Relaxed structures: Rb2ZrCl4Br2

In Rb2ZrCl4Br2, every Zr atom was replaced by Ti or Hf. Each began in the structure of Rb2ZrCl4Br2, and the atoms and the lattice relaxed within its symmetry.

Rb2ZrCl4Br2 (I4/m), relaxed in r2SCAN (our DFT code):
{"group": "I4/m", "cell": {"a": 7.303, "c": 10.722}, "sites": [["Br", "4e", 0, 0, 0.2473], ["Cl", "8h", 0.196, 0.2754, 0], ["Rb", "4d", 0, 0.5, 0.25], ["Zr", "2a", 0, 0, 0]]}

Rb2ZrCl4Br2 (I4/m), relaxed in LDA (VASP):
{"group": "I4/m", "cell": {"a": 6.976, "c": 10.25}, "sites": [["Br", "4e", 0, 0, 0.255], ["Cl", "8h", 0.2089, 0.2803, 0], ["Rb", "4d", 0, 0.5, 0.25], ["Zr", "2a", 0, 0, 0]]}

Rb2HfCl4Br2 (I4/m), relaxed in PBEsol (our DFT code):
{"group": "I4/m", "cell": {"a": 7.229, "c": 10.541}, "sites": [["Br", "4e", 0, 0, 0.2481], ["Cl", "8h", 0.1966, 0.2738, 0], ["Hf", "2a", 0, 0, 0], ["Rb", "4d", 0, 0.5, 0.25]]}

Rb2HfCl4Br2 (I4/m), relaxed in LDA (VASP):
{"group": "I4/m", "cell": {"a": 6.971, "c": 10.175}, "sites": [["Br", "4e", 0, 0, 0.2544], ["Cl", "8h", 0.2133, 0.2731, 0], ["Hf", "2a", 0, 0, 0], ["Rb", "4d", 0, 0.5, 0.25]]}

Rb2TiCl4Br2 (I4/m), held on the lattice of Rb2ZrCl4Br2, relaxed in HSE06 (our DFT code):
{"group": "I4/m", "cell": {"a": 7.455, "c": 10.916}, "sites": [["Br", "4e", 0, 0, 0.2328], ["Cl", "8h", 0.1755, 0.2592, 0], ["Rb", "4d", 0, 0.5, 0.25], ["Ti", "2a", 0, 0, 0]]}

Rb2TiCl4Br2 (I4/m), held on the lattice of Rb2ZrCl4Br2, relaxed in PBEsol (our DFT code):
{"group": "I4/m", "cell": {"a": 7.237, "c": 10.585}, "sites": [["Br", "4e", 0, 0, 0.2393], ["Cl", "8h", 0.201, 0.2515, 0], ["Rb", "4d", 0, 0.5, 0.25], ["Ti", "2a", 0, 0, 0]]}

Rb2TiCl4Br2 (I4/m), held on the lattice of Rb2ZrCl4Br2, relaxed in r2SCAN (our DFT code):
{"group": "I4/m", "cell": {"a": 7.304, "c": 10.712}, "sites": [["Br", "4e", 0, 0, 0.2382], ["Cl", "8h", 0.2018, 0.2497, 0], ["Rb", "4d", 0, 0.5, 0.25], ["Ti", "2a", 0, 0, 0]]}
